Relaxed point defects in UNi4As2 (P42/mnm)

Each is one defect in a periodic cell, named by the atoms that it adds and removes. Nearby atoms may have rearranged, and its site needn't be the most stable one. Unless it was free, the lattice is the bulk crystal's, which may come from another functional.

One interstitial C atom (As16CNi32U8), relaxed in r2SCAN with the lattice free:
57
Lattice="-7.1971 -7.3178 0 -7.1796 7.3003 0 7.1883 0.0087 -7.5811" pbc="T T T"
Ni -4.268 -1.107 -7.573
U 0.007 0.007 -7.572
Ni -2.925 1.066 -7.571
Ni -1.116 2.993 -7.579
Ni 1.09 4.32 -7.574
As -2.024 5.216 -7.573
As -1.657 -5.736 -5.683
U -3.606 -3.607 -5.683
C 1.117 -3.112 -5.683
Ni -0.601 -2.416 -5.683
As -5.658 -1.602 -5.683
As 1.88 -1.227 -5.683
Ni -2.501 -0.672 -5.683
Ni 4.648 -0.659 -5.683
Ni -4.728 0.628 -5.683
Ni 2.649 0.925 -5.683
As -1.59 1.606 -5.683
Ni -6.609 2.405 -5.683
Ni 0.627 2.564 -5.683
U -3.684 3.647 -5.683
Ni -0.671 4.766 -5.683
As -5.2 -5.209 -3.769
Ni -1.174 -4.287 -3.768
Ni -6.107 -2.998 -3.791
As -2.043 -2.035 -3.771
Ni -4.268 -1.107 -3.793
U -7.232 -0.022 -3.785
U 0.007 0.007 -3.794
Ni -2.925 1.066 -3.794
Ni -1.116 2.993 -3.787
Ni -6.095 4.222 -3.776
As -2.024 5.216 -3.793
Ni -2.954 -6.18 -3.749
As -5.134 1.953 -3.741
Ni -4.204 6.163 -3.693
Ni -6.577 -4.812 -1.886
U -3.609 -3.665 -1.899
Ni -7.854 -2.563 -1.898
As -5.648 -1.616 -1.907
Ni -9.662 -0.655 -1.894
Ni -2.474 -0.647 -1.891
Ni -11.892 0.615 -1.929
Ni -4.703 0.624 -1.855
As -8.77 1.585 -1.882
As -1.582 1.594 -1.903
Ni -6.568 2.497 -1.899
U -3.6 3.644 -1.886
Ni -7.845 4.746 -1.886
As -5.64 5.693 -1.877
Ni -4.213 -1.146 -0.092
Ni -8.362 -4.295 -0.017
Ni -6.104 -3.087 -0.008
As -9.231 -2.044 -0.014
U -0.043 -0.013 0
Ni -2.945 1.129 -0.035
As -12.322 1.944 -0.044
As -5.192 2.1 -0.015
